Relaxed surfaces of Cu2CdGeTe3S (Cm)

Miller indices refer to the conventional cell with roughly a = 8.6 Å, b = 8.6 Å, c = 7.2 Å, beta = 125.6°. A slab's termination, or an adsorbate's site, needn't be the most stable one. Unless it was free, the lattice is the bulk crystal's, which may come from another functional.

A (010) slab (5 Cd, 10 Cu, 5 Ge, 5 S and 15 Te atoms), relaxed in r2SCAN+rVV10 with the first 12 atoms held:
40
Lattice="7.0856 0 0 -2.1748 6.8704 0 0 0 35.3636" pbc="T T F"
Cu 2.44 3.428 15.343
Te 4.837 4.327 15.458
Te 2.382 0.892 15.667
Cu 4.895 6.863 15.782
Ge 3.802 0.045 17.682
S 6.023 0.654 17.682
Cd -0.941 3.231 17.682
Te 1.694 4.289 17.682
Cu 4.895 6.863 19.582
Te 2.382 0.892 19.697
Te 4.837 4.327 19.905
Cu 2.44 3.428 20.02
Te 2.619 0.903 7.007
Cu 0.52 0.585 8.161
Te 1.902 4.259 8.956
Ge 1.512 6.855 9.112
S 5.886 0.734 9.413
Cd -0.514 3.173 9.644
Te 2.412 0.859 11.219
Cu -2.151 6.863 11.166
Cu 2.332 3.438 11.375
Te 4.797 4.326 11.429
Ge -0.833 3.483 13.443
S 1.406 4.05 13.392
Te 6.308 0.859 13.48
Cd 1.512 6.631 13.451
Te 6.308 0.859 21.883
Ge -0.833 3.483 21.921
Cd 1.512 6.631 21.913
S 1.406 4.05 21.972
Te 4.797 4.326 23.935
Cu 2.332 3.438 23.988
Te 2.412 0.859 24.145
Cu -2.151 6.863 24.198
Cd -0.514 3.173 25.72
S 5.886 0.734 25.951
Ge 1.512 6.855 26.251
Te 1.902 4.259 26.407
Cu 0.52 0.585 27.203
Te 2.619 0.903 28.357

A (31-1) slab (4 Cd, 8 Cu, 4 Ge, 4 S and 12 Te atoms), relaxed in r2SCAN+rVV10 with the first 12 atoms held:
32
Lattice="7.1556 0 0 -0.4362 11.0396 0 0 0 24.4945" pbc="T T F"
Cu 5.824 0.157 10.669
S 3.704 0.86 11.061
Cd 4.68 7.203 11.368
Te 1.991 7.965 11.574
Cu 3.573 2.986 11.84
Te 1.293 4.213 12.081
Ge 2.123 10.429 12.414
Te -0.396 10.965 12.815
Cu 0.803 6.468 13.281
S 5.839 7.171 13.673
Cd 0.096 2.475 13.98
Te 4.561 3.236 14.185
Te 2.051 9.434 7.297
Ge 3.898 7.75 7.939
S 0.86 5.623 8.318
Cu 3.005 5.684 8.646
Te 6.907 1.725 8.831
Cd 2.205 0.484 9.066
Cu 1.079 7.789 9.105
Te 5.781 8.908 9.433
Ge 0.037 4.14 9.785
Te 4.636 4.621 10.208
Cu 5.799 9.265 14.604
Te 3.363 10.582 14.737
Ge 4.681 5.721 14.958
Cu 2.827 1.86 15.378
Te 2.194 6.251 15.478
Cd 1.364 8.925 15.676
S 0.934 2.326 16.332
Cu 0.668 4.483 16.45
Te 6.199 8.769 17.126
Te 5.944 5.914 17.265

A (22-3) slab (5 Cd, 10 Cu, 5 Ge, 5 S and 15 Te atoms), relaxed in r2SCAN+rVV10 with the first 8 atoms held:
40
Lattice="5.9828 0 0 0.0992 16.7204 0 0 0 23.0966" pbc="T T F"
Te 2.802 1.268 11.315
Ge 1.421 15.822 11.436
Cd 1.561 7.636 11.528
Te 3.043 5.258 11.615
S 3.091 9.713 11.574
Cu 1.694 11.5 11.568
Te 2.945 13.725 11.716
Cu 1.334 3.364 11.781
Te 3.309 0.737 7.012
Te 2.844 13.727 7.139
Te 3.151 9.348 7.301
S 3.187 5.353 7.588
Ge 1.875 11.457 7.808
Cd 2.179 3.018 7.901
Cu 2.057 7.212 8.048
Cu 1.832 15.842 8.113
Te 5.874 7.527 9.243
Cu 4.454 0.998 9.289
Ge 4.474 5.321 9.41
Cd 4.58 13.944 9.405
S 0.123 16.003 9.538
Te 5.902 3.14 9.602
Cu 4.276 9.531 9.632
Te 6.033 11.456 9.575
Te 5.806 11.825 13.384
S 5.751 3.438 13.498
Ge 4.403 9.626 13.509
Cd 4.421 1.164 13.636
Cu 4.512 5.307 13.708
Te 5.846 7.464 13.724
Te 0.133 15.644 13.701
Cu 4.229 13.857 13.951
Ge 1.744 3.358 14.5
Cu 1.9 7.639 15.097
Cu 2.225 15.813 15.144
Cd 1.982 12.106 15.184
Te 2.811 5.389 15.624
Te 3.181 9.643 15.795
Te 2.723 1.391 15.861
S 3.231 14.048 15.931

A (041) slab (6 Cd, 12 Cu, 6 Ge, 6 S and 18 Te atoms), relaxed in r2SCAN+rVV10 with the first 19 atoms held:
48
Lattice="8.445 0 0 -4.0181 12.2832 0 0 0 25.8434" pbc="T T F"
Te 2.112 0.564 10.697
Cd -1.877 8.339 11.187
Ge 2.077 8.289 11.168
S 0.291 9.653 11.669
Te 4.175 9.774 11.714
Cu 4.34 4.747 11.89
Cu 0.117 4.595 12.302
Te 2.214 6.047 12.491
Te 6.436 5.975 12.686
Ge 1.975 1.416 13.157
Cd 6.466 1.466 13.176
S 0.188 2.78 13.658
Te 4.073 2.901 13.703
Cu 0.219 10.157 13.879
Cu 4.442 10.006 14.291
Te -1.906 11.457 14.48
Te 2.316 11.385 14.675
Ge -2.145 6.827 15.146
Cd 2.345 6.877 15.165
Ge -2.329 10.082 6.868
Te -0.225 11.6 7.697
S 4.482 11.443 7.789
Cd 2.24 10.39 7.961
Te -2.17 7.814 8.408
Ge 6.133 2.845 8.64
Te 2.168 7.631 8.617
Cu -0.08 6.564 8.747
Cu 4.325 6.325 8.908
Cd 2.274 3.139 9.699
Te -0.221 4.285 9.725
S 4.481 4.276 9.681
Cu 4.32 11.722 10.019
Cu 0.24 11.443 10.25
Te 6.226 0.823 10.456
S 4.505 8.201 15.591
Te -0.026 8.322 15.612
Cu 0.09 3.406 15.861
Cu 4.335 3.238 16.244
Te 6.425 4.696 16.634
Te 2.205 4.562 16.713
Ge 6.203 0.078 17.126
Cd -1.847 12.253 17.273
S 4.379 1.333 17.467
Cu 4.344 9.34 17.49
Te -0.183 1.58 17.681
Cu -0.115 9.496 17.819
Te 2.206 10.195 18.583
Te -2.193 10.081 18.982

A (130) slab (4 Cd, 8 Cu, 4 Ge, 4 S and 12 Te atoms), relaxed in r2SCAN+rVV10 with the first 13 atoms held:
32
Lattice="7.0856 0 0 0.2806 11.1431 0 0 0 24.4055" pbc="T T F"
Cu 2.44 4.06 10.251
Te 4.15 8.756 10.375
Cd 1.515 7.777 10.777
Te 2.382 1.591 10.917
Cu 7.07 0.716 11.153
S 1.393 5.394 11.757
Ge 6.258 4.831 11.989
Te 7.292 9.637 12.416
Cu 4.895 8.849 12.865
Te 6.324 2.402 12.988
Cd 3.69 1.423 13.39
Te 4.837 6.381 13.53
Cu 2.44 5.505 13.766
Te 2.313 0.537 7.201
Te 1.893 3.354 7.553
Te 0.787 7.822 8.051
Cu 0.715 10.323 8.217
Cd 6.571 2.985 8.778
S 5.999 0.542 9.146
Cu 5.764 7.269 9.181
Ge 3.768 0.041 9.385
Te 4.877 4.94 9.737
S 3.818 10.154 14.356
Ge 1.564 9.589 14.657
Te 2.468 3.314 15.136
Cu 7.135 2.317 15.506
Cd 6.571 5.735 15.592
Te 1.85 7.18 15.678
Cu 4.915 0.034 15.762
Te 0.483 11.076 16.472
Ge 4.442 2.263 16.59
S 6.104 3.718 16.994

A (132) slab (6 Cd, 12 Cu, 6 Ge, 6 S and 18 Te atoms), relaxed in r2SCAN+rVV10 with the first 19 atoms held:
48
Lattice="10.9907 0 0 -3.0096 10.7113 0 0 0 24.9272" pbc="T T F"
Te -0.981 7.225 10.574
Te 6.412 8.587 10.727
Ge 4.666 10.523 10.695
Cu 4.123 1.014 11.165
S 2.548 9.988 11.423
Te 1.716 0.339 11.732
Cd 0.066 2.604 11.668
Cu 7.159 3.919 11.769
Te 8.439 1.724 12.327
Ge 3.096 5.023 12.448
Te 4.841 3.087 12.479
Cu -0.458 6.225 12.918
S 0.978 4.488 13.176
Cd 6.477 7.814 13.42
Te 8.127 5.55 13.485
Cu 2.579 9.13 13.522
Te 3.859 6.935 14.08
Te 0.261 8.297 14.232
Ge -1.484 10.233 14.201
S -2.231 10.097 7.81
Te 7.773 0.358 8.154
Cu 10.268 0.917 8.321
Ge 9.147 5.58 8.534
Ge -0.104 10.141 8.453
Te 3.658 1.982 8.674
Cd 6.366 2.599 8.927
Te -0.312 3.348 8.953
Cu 2.077 3.848 9.103
S 7.184 4.808 9.685
Te 3.191 5.913 9.893
Cd 1.522 8.196 9.911
Cu 5.651 6.34 9.97
Cu -2.221 9.43 9.973
Cu 8.894 0.842 14.701
S 7.345 9.794 14.821
Cd 4.778 2.233 15.269
Cu 0.934 3.686 15.362
Te 3.66 10.524 15.395
Te 2.164 1.413 15.892
Ge 7.789 4.673 15.952
Te 9.603 2.797 16.194
Cu 4.221 6.018 16.431
Cu 6.882 8.329 16.447
Cd 0.004 6.599 16.485
S 5.668 4.239 16.57
Te 2.027 4.992 17.321
Te 4.54 8.503 17.284
Te 8.408 6.641 17.542

A (221) slab (5 Cd, 10 Cu, 5 Ge, 5 S and 15 Te atoms), relaxed in r2SCAN+rVV10 with the first 8 atoms held:
40
Lattice="5.9828 0 0 0.1893 16.5119 0 0 0 23.0518" pbc="T T F"
Te 3.066 1.043 11.394
Cu 4.837 15.538 11.367
Ge 4.397 3.281 11.514
Te 3.013 9.194 11.497
Cu 4.431 7.061 11.583
Te 2.992 13.719 11.595
S 3.136 5.202 11.67
Cd 4.681 11.439 11.685
Te 2.639 1.472 7.044
Te 2.853 5.585 7.072
S 3.062 9.63 7.214
Te 2.942 13.594 7.269
Cu 3.879 3.479 7.872
Ge 3.836 7.753 8.031
Cu 4.065 11.439 7.964
Cd 4.289 15.952 8.087
Cu 1.958 9.422 9.175
Cu 1.507 0.95 9.298
Te 0.203 11.396 9.301
Te 5.857 3.019 9.366
Ge 1.507 13.666 9.406
Te 5.925 7.656 9.527
Cd 1.586 5.195 9.586
S 0.326 15.624 9.619
Te 0.198 7.105 13.508
Ge 1.401 9.433 13.599
Te 6.119 15.293 13.594
Cd 1.485 1.188 13.702
Te 5.866 3.459 13.688
Cu 1.989 5.154 13.654
S 0.253 11.426 13.715
Cu 1.673 13.209 13.772
Cu 4.392 11.362 14.907
Cd 3.902 6.893 15.142
Cu 3.907 2.828 15.183
Ge 4.12 15.48 15.158
Te 2.896 9.472 15.711
S 3.068 0.884 15.762
Te 3.115 13.288 15.909
Te 2.591 4.728 16.108

A (041) slab (6 Cd, 12 Cu, 6 Ge, 6 S and 18 Te atoms), relaxed in r2SCAN+rVV10 with the first 19 atoms held:
48
Lattice="8.445 0 0 -4.0181 12.2832 0 0 0 26.138" pbc="T T F"
S 0.188 5.705 10.947
Te 4.073 5.826 10.992
Cu 4.237 0.799 11.168
Cu 0.015 0.648 11.579
Te 2.112 2.099 11.768
Te 6.334 2.027 11.964
Ge -2.145 9.752 12.435
Cd 2.345 9.802 12.453
S 4.513 11.115 12.936
Te -0.047 11.236 12.981
Cu 0.117 6.209 13.157
Cu 4.34 6.058 13.568
Te -2.008 7.509 13.757
Te 2.214 7.437 13.953
Cd 2.243 2.929 14.443
Ge 6.198 2.879 14.424
S 4.411 4.242 14.925
Te -0.15 4.363 14.97
Cu 4.442 11.62 15.146
Te 6.117 4.037 7.486
Te 1.993 3.83 7.862
Ge 2.01 11.362 7.862
Cu 4.175 2.55 8.146
Cu -0.312 2.747 8.057
S 4.413 0.485 8.936
Te 8.139 0.425 8.998
Cd -1.803 11.64 9.074
Te 2.048 9.293 9.646
Cu 4.132 8.038 9.899
Te -2.014 8.976 9.892
Cu 0.168 7.715 10.113
Cd 6.458 4.329 10.219
Ge 1.983 4.37 10.381
Cu 0.171 11.435 15.576
Te 6.313 0.622 15.768
Te 2.103 0.58 16.013
Ge 2.05 8.337 16.415
Cd -1.976 8.191 16.56
S 0.226 9.579 16.832
Te 4.134 9.821 16.983
Cu 4.292 4.952 17.101
Cu 0.037 4.846 17.494
Te 2.168 6.228 17.918
Cd 6.479 2.248 18.025
Te 6.327 5.967 18.287
Ge 2.002 1.682 18.405
S 0.262 3.018 18.867
Te 4.048 3.173 19.025

A (11-1) slab (3 Cd, 6 Cu, 3 Ge, 3 S and 9 Te atoms), relaxed in r2SCAN+rVV10 with the first 8 atoms held:
24
Lattice="5.9828 0 0 -2.9305 6.528 0 0 0 29.1243" pbc="T T F"
Cu 1.334 2.176 12.473
Te 3.043 4.026 12.913
Cd 1.561 6.309 13.582
S 0.038 1.737 14.282
Cu -1.358 3.435 14.841
Te -0.107 5.499 15.685
Ge 1.299 1.049 16.081
Te 2.78 3.143 16.651
Te 3.346 1.186 7.055
Cu -1.388 6.458 8.07
Cd 2.139 3.075 8.579
S 3.022 5.469 9.155
Cu 4.433 0.732 9.352
Te -0.088 2.695 10.317
Ge -1.546 4.815 10.852
Te 2.847 0.384 11.396
Cu 1.229 4.941 17.867
Te 0.008 0.273 18.189
Cd 4.353 2.417 18.879
S -0.336 4.575 19.507
Ge 1.687 3.975 20.309
Cu -1.421 6.44 20.263
Te 3.265 1.463 21.257
Te 2.408 6.038 21.774

A (132) slab (6 Cd, 12 Cu, 6 Ge, 6 S and 18 Te atoms), relaxed in r2SCAN+rVV10 with the first 19 atoms held:
48
Lattice="10.9907 0 0 -3.0096 10.7113 0 0 0 24.775" pbc="T T F"
Te -0.981 7.225 10.574
Te 6.412 8.587 10.727
Ge 4.666 10.523 10.695
Cu 4.123 1.014 11.165
S 2.548 9.988 11.423
Te 1.716 0.339 11.732
Cd 0.066 2.604 11.668
Cu 7.159 3.919 11.769
Te 8.439 1.724 12.327
Ge 3.096 5.023 12.448
Te 4.841 3.087 12.479
Cu -0.458 6.225 12.918
S 0.978 4.488 13.176
Cd 6.477 7.814 13.42
Te 8.127 5.55 13.485
Cu 2.579 9.13 13.522
Te 3.859 6.935 14.08
Te 0.261 8.297 14.232
Ge -1.484 10.233 14.201
Te 1.137 8.734 7.096
S -2.621 10.154 7.769
Te 7.634 0.348 8.148
Ge -0.475 10.358 8.066
Cu 10.048 1.089 8.301
Ge 9.1 5.662 8.515
Te 3.519 1.95 8.747
Cd 6.31 2.587 8.99
Te -0.389 3.436 8.959
Cu 2.004 3.861 9.158
S 7.149 4.808 9.678
Cd 1.568 8.188 9.823
Cu -2.199 9.443 9.897
Te 3.191 5.876 9.958
Cu 5.639 6.345 9.995
Cu 8.637 0.755 14.716
S 7.294 9.834 14.765
Cd 4.888 1.909 15.14
Cu 0.842 3.597 15.31
Te 3.507 10.414 15.56
Te 2.163 1.402 15.842
Ge 7.733 4.534 15.891
Cu 3.998 5.255 15.971
Te 9.543 2.675 16.141
Cu 7.692 8.26 16.148
Cd -0.06 6.499 16.395
S 5.667 3.947 16.528
Te 1.905 4.86 17.293
Te 8.379 6.44 17.59

A (010) slab (3 Cd, 6 Cu, 3 Ge, 3 S and 9 Te atoms), relaxed in r2SCAN+rVV10 with the first 8 atoms held:
24
Lattice="7.0856 0 0 -2.1748 6.8704 0 0 0 25.1952" pbc="T T F"
Te 6.324 0.854 11.428
Ge -0.828 3.48 11.428
S 1.393 4.089 11.428
Cd 1.515 6.666 11.428
Cu 2.44 3.428 13.329
Te 4.837 4.327 13.443
Te 2.382 0.892 13.652
Cu 4.895 6.863 13.767
Ge 3.881 0.098 6.912
Te 1.893 4.267 7.105
S 6.128 0.55 7.24
Cd -0.467 2.949 7.675
Cu 0.107 0.004 9.145
Te 2.506 0.868 9.126
Te 4.847 4.319 9.384
Cu 2.404 3.409 9.496
S 5.964 0.737 15.602
Te 1.556 4.285 15.558
Ge 3.766 0.041 15.723
Cd 5.918 3.359 15.927
Cu -1.869 6.699 17.046
Cu 3.094 3.327 17.285
Te 2.515 0.899 17.813
Te 5.035 4.485 18.272

A (13-2) slab (5 Cd, 10 Cu, 5 Ge, 5 S and 15 Te atoms), relaxed in r2SCAN+rVV10 with the first 16 atoms held:
40
Lattice="7.1556 0 0 2.3296 13.153 0 0 0 24.9867" pbc="T T F"
Te 4.82 11.395 10.64
Cu 1.119 0.4 10.666
Te 8.643 9.478 10.855
Ge 7.339 11.729 11.22
Te 4.756 7.272 11.574
S 1.449 5.093 12.113
Cu 3.768 9.571 12.102
Cd 7.446 7.386 12.355
Te 4.94 3.24 12.832
Cu 3.569 5.398 12.858
Te 1.608 1.323 13.047
Ge 7.46 3.575 13.412
Te 7.207 12.27 13.767
Cu 3.889 1.416 14.294
S 3.899 10.091 14.305
Cd 2.741 12.384 14.547
Te 2.084 10.271 6.76
S 6.063 8.142 7.876
Cd 4.38 9.98 8.186
Te 2.41 6.29 8.313
Cu 8.251 8.528 8.433
Cu 8.834 11.971 8.437
Te 6.255 4.403 8.626
Ge 4.911 6.599 9.039
Te 2.123 2.191 9.093
Cu 1.371 4.522 9.883
S 6.108 0.2 10.049
Cd 4.685 2.543 10.025
Te 7.582 8.371 15.026
Cu 6.003 10.431 15.128
Te 4.001 6.527 15.222
Cu 6.44 6.29 15.677
Cd 2.958 4.181 15.996
Te 7.368 4 16.053
Ge 2.895 8.895 16.087
S 4.158 2.076 16.538
Ge 2.747 0.284 16.575
Cu 6.346 1.768 16.61
Te 9.304 12.65 17.333
Te 6.636 11.536 17.454

A (011) slab (5 Cd, 10 Cu, 5 Ge, 5 S and 15 Te atoms), relaxed in r2SCAN+rVV10 with the first 16 atoms held:
40
Lattice="8.445 0 0 -4.1203 10.2511 0 0 0 25.4513" pbc="T T F"
Cu 0.015 5.434 10.712
S 4.309 2.805 11.005
Cu 4.237 5.071 10.958
Te -0.252 2.877 11.111
Te -2.111 6.141 11.957
Te 2.112 5.969 12.074
Ge -2.247 8.734 12.187
Cd 2.243 8.764 12.231
Cu 4.237 1.929 13.095
Cu 0.015 1.566 13.342
S 4.411 9.551 13.388
Te -0.15 9.624 13.495
Te 2.112 2.636 14.34
Te 6.334 2.464 14.457
Ge 1.975 5.23 14.57
Cd -1.979 5.26 14.614
Ge 1.865 5.673 6.927
Te 2.001 3.024 6.984
Te 6.117 2.615 7.256
Cd -2.024 5.215 8.01
S 0.163 6.216 8.609
Te 3.949 6.25 8.656
Cu 4.169 8.651 9.145
Cu -0.107 8.301 9.168
Cd 2.141 2.356 9.625
Te 1.973 9.664 9.56
Te -2.115 9.679 9.734
Ge 6.093 2.031 9.751
S 0.193 6.259 15.628
Cu 4.393 9.004 15.599
Te 4.056 6.275 15.831
Cu 0.047 8.588 15.846
Cd 2.091 1.539 17.01
Ge 6.171 1.669 16.971
Cu -0.079 4.657 17.007
Te 2.224 9.351 16.968
Cu 4.271 4.292 17.192
Te -2.069 9.029 17.189
S 4.353 2.38 18.109
Te -0.248 2.653 18.344

A (31-2) slab (4 Cd, 8 Cu, 4 Ge, 4 S and 12 Te atoms), relaxed in r2SCAN+rVV10 with the first 12 atoms held:
32
Lattice="7.1556 0 0 0.3156 11.1216 0 0 0 24.1539" pbc="T T F"
Te 4.877 3.071 10.326
Cd 0.411 3.757 10.716
Te 6.629 10.18 10.737
Cu 1.439 0.098 11.43
Te 0.355 6.386 11.686
Ge 2.875 7.049 11.779
S 1.569 2.156 12.375
Cu 3.69 2.931 12.593
Te 2.742 9.39 12.918
Te 4.179 5.377 13.329
Cd 5.432 10.075 13.309
Cu 6.46 6.417 14.023
S 6.114 0.839 7.264
Te 7.342 6.818 7.588
Cu 0.713 1.906 8.065
Te 1.591 4.292 8.125
Cd 2.077 8.551 8.663
Te 2.407 0.194 8.978
Ge 5.017 0.737 9.11
Cu 3.647 5.009 9.322
S 4.02 7.147 9.795
Cu 6.409 7.74 9.798
Te 5.174 1.647 14.183
Ge 0.567 2.261 14.443
S 6.514 8.435 15.03
Cd 2.427 6.02 15.344
Cu 1.557 9.221 15.269
Te 0.146 4.549 15.66
Cu 3.908 0.444 15.909
Te 1.454 0.53 16.17
Ge 4.982 9.423 16.437
Te 2.945 7.965 17.168

A (13-2) slab (10 Cd, 20 Cu, 10 Ge, 10 S and 30 Te atoms), relaxed in r2SCAN+rVV10 with the first 32 atoms held:
80
Lattice="13.3577 0 0 -2.4959 14.092 0 0 0 25.3667" pbc="T T F"
Cu 0.825 3.464 10.844
Cu -0.423 10.51 10.844
S 9.369 4.967 10.855
S 8.121 12.013 10.855
Cd 11.424 6.507 11.097
Cd 10.176 13.553 11.097
Te 8.153 1.206 11.574
Cu 10.039 2.932 11.6
Te 6.905 8.252 11.574
Cu 8.791 9.978 11.6
Te 5.685 4.152 11.789
Te 4.437 11.198 11.789
Ge 7.674 5.829 12.154
Ge 6.426 12.875 12.154
Te 4.083 0.549 12.509
Te 2.835 7.595 12.509
Cu 6.174 1.923 13.036
S 1.36 3.426 13.047
Cu 4.926 8.969 13.036
S 0.112 10.472 13.047
Cd 3.416 4.966 13.289
Cd 2.168 12.012 13.289
Cu 2.031 1.391 13.792
Te -1.103 6.711 13.767
Cu 0.783 8.437 13.792
Te -2.351 13.757 13.767
Te 11.034 2.611 13.982
Te 9.786 9.657 13.982
Ge -0.334 4.288 14.347
Ge -1.582 11.334 14.347
Te 8.184 6.054 14.701
Te 6.936 13.1 14.701
Te 10.43 4.135 6.92
Te 9.449 0.043 7.415
Te 8.102 7.205 7.357
Te 5.231 10.758 7.804
Ge 11.094 1.928 7.959
Te 6.591 3.724 7.959
Cu 11.869 5.8 8.047
Ge 10.534 7.733 7.986
Cu 8.661 5.056 8.663
S 4.023 6.552 8.798
S 2.685 13.58 8.774
Cd 7.131 1.162 8.875
Cd 5.935 8.302 8.878
Cu 6.946 12.16 8.968
Te 2.73 2.728 9.218
Te 1.482 9.828 9.199
Cu 4.636 4.446 9.436
Cu 3.4 11.525 9.412
Te 0.396 5.69 9.645
Te -0.966 12.718 9.558
Ge 2.356 7.503 9.93
Ge 3.486 0.345 9.966
Te 10.781 9.163 10.21
Te 12.076 2.115 10.326
Cd 7.283 10.373 14.932
S 6.682 2.015 15.22
Cu 11.578 0.463 15.276
Cu 10.304 7.407 15.301
S 5.305 8.93 15.266
Cu 5.909 6.832 15.39
Cu 4.654 13.971 15.382
Cd 8.826 3.426 15.643
Te 4.349 4.981 15.983
Te 3.084 12.124 16
Te 2.999 1.112 16.207
Te 1.697 8.338 16.23
Cu 2.157 5.939 16.538
Cu 0.76 12.728 16.577
Te 0.195 4.47 16.907
Te -1.342 11.463 16.94
Cd 0.432 1.667 16.983
Ge 5.219 2.585 17.001
Ge 3.893 9.739 17.044
Cd -0.956 8.672 17.073
S 11.511 0.847 17.497
Cu 11.107 5.006 17.474
S 10.564 7.122 17.502
Te 10.074 2.817 18.106

A (13-3) slab (6 Cd, 12 Cu, 6 Ge, 6 S and 18 Te atoms), relaxed in r2SCAN+rVV10 with the first 19 atoms held:
48
Lattice="11.0482 0 0 -3.072 10.7149 0 0 0 24.6041" pbc="T T F"
Ge 2.721 2.429 10.405
Te 0.264 3.299 10.442
S 8.972 6.556 10.676
Cu 0.053 5.807 10.894
Te 6.505 10.231 11.185
Cd -1.998 9.061 11.291
Te 7.59 2.992 11.38
Cu 9.863 1.911 12.036
Ge 7.548 5.504 12.148
Te 5.091 6.375 12.185
S 2.75 9.632 12.419
Cu 4.88 8.883 12.637
Te 3.356 2.592 12.928
Cd 5.901 1.421 13.034
Te 1.369 6.068 13.123
Cu 3.641 4.986 13.779
Ge 1.326 8.58 13.891
Te -1.131 9.45 13.928
S -0.399 1.992 14.162
S 10.105 0.352 7.274
Te 7.558 4.112 7.335
Te 5.892 7.443 7.835
Cd 9.661 2.669 8.229
Cu 0.874 0.022 8.333
Te 6.371 0.139 8.594
Ge 5.705 9.904 8.702
Cu 7.732 6.095 8.889
S 4.155 3.442 9.045
Cu 6.328 2.695 9.093
Te 1.497 7.091 9.16
Cd 4.038 6.008 9.485
Te -0.201 10.595 9.686
Cu 2.169 9.249 10.255
Cu 1.725 1.26 14.401
Te 8.228 5.525 14.706
Cu 8.181 7.968 14.803
Cd -0.199 4.444 14.853
Te 6.107 9.286 14.939
Cu 6.303 4.114 15.502
Te 6.956 1.736 15.665
S 4.396 5.061 15.946
Cd 4.197 7.621 15.935
Ge 9.595 1.067 16.076
Cu 5.016 0.38 16.341
Te 1.72 8.618 16.48
Te 2.785 1.352 16.798
Ge 2.707 3.844 16.807
Te 0.601 4.9 17.539

A (131) slab (5 Cd, 10 Cu, 5 Ge, 5 S and 15 Te atoms), relaxed in r2SCAN+rVV10 with the first 16 atoms held:
40
Lattice="7.1556 0 0 -2.6914 13.0838 0 0 0 25.5668" pbc="T T F"
Cd -0.146 11.436 11.033
Te 3.743 0.915 11.278
Cu 3.133 9.465 11.598
Te 4.32 11.73 11.765
Ge -0.132 7.61 12.035
Cu 3.453 5.301 12.358
S 1.013 9.575 12.395
Te 4.504 7.612 12.705
Cd -0.025 3.284 13.237
Te 1.172 5.847 13.482
Cu 3.253 1.313 13.801
Te 4.441 3.578 13.969
Ge 4.453 12.542 14.239
S 1.133 1.424 14.599
Cu 0.882 10.233 14.562
Te 1.933 12.544 14.908
Ge 2.532 11.153 7.184
S 5.858 0.095 8.025
Cu -1.981 12.492 8.104
Te -0.031 11.049 8.218
Cu -1.231 8.966 8.789
Te 3.466 9.22 9.029
Ge 2.619 2.494 9.379
Cd 2.571 6.661 9.471
Te -0.227 6.803 9.517
Cu 5.793 4.593 10.019
Cu 6.04 0.449 10.233
S 3.606 4.541 10.225
Te 0.146 2.669 10.498
Cd 4.131 7.905 15.553
Te -1.389 10.802 15.719
Cu 0.736 6.197 16.031
Te 1.64 8.579 16.411
Ge 4.542 4.381 16.483
S 5.694 6.289 16.697
Cu 1.019 1.905 16.82
Cd 3.743 0.952 17.182
Te 2.024 4.278 17.252
Te 5.824 2.603 17.9
Te -1.229 12.607 17.901

A (40-3) slab (6 Cd, 12 Cu, 6 Ge, 6 S and 18 Te atoms), relaxed in r2SCAN+rVV10 with the first 18 atoms held:
48
Lattice="8.4769 0 0 -4.2384 12.3495 0 0 0 25.988" pbc="T T F"
S 4.238 7.314 10.914
Ge 0 12.016 11.132
Cd 4.238 12.162 11.363
Te -2.015 10.527 11.85
Te 2.015 10.527 11.85
Cu 1.9 3.025 12.375
Cu 6.577 3.025 12.375
Te 4.238 1.895 12.523
S 0 1.896 12.885
Ge 4.238 6.598 13.103
Cd 0 6.745 13.334
Te 2.224 5.109 13.821
Te 6.253 5.109 13.821
Cu -1.9 9.956 14.346
Cu 1.9 9.956 14.346
Te 4.238 8.827 14.494
S 0 8.828 14.856
Ge 0 1.181 15.074
Ge 4.238 10.282 7.035
Te -2.31 8.662 7.806
Te 2.31 8.662 7.806
Cd 0 10.116 8.13
Te 0 0.203 8.504
Ge 0 5.152 8.715
S 4.238 0.233 8.902
Cu 2.245 1.245 8.905
Cu 6.232 1.245 8.905
Te 1.91 3.571 9.823
Te 6.567 3.571 9.823
Cd 4.238 5.001 9.919
Cu -2.272 8.402 10.367
Cu 2.272 8.402 10.367
Te 0 7.16 10.566
Cd 4.238 1.683 15.403
Te -2.102 12.122 15.673
Te 2.102 12.122 15.673
Cu 2.279 4.502 16.333
Cu 6.198 4.502 16.333
Te 0 3.291 16.584
S 4.238 3.601 16.88
Ge 0 8.051 17.055
Cd 4.238 8.194 17.331
Te -1.986 6.586 17.828
Te 1.986 6.586 17.828
Cu -2.296 10.899 17.834
Cu 2.296 10.899 17.834
Te 0 10.19 18.539
S 4.238 10.385 18.568
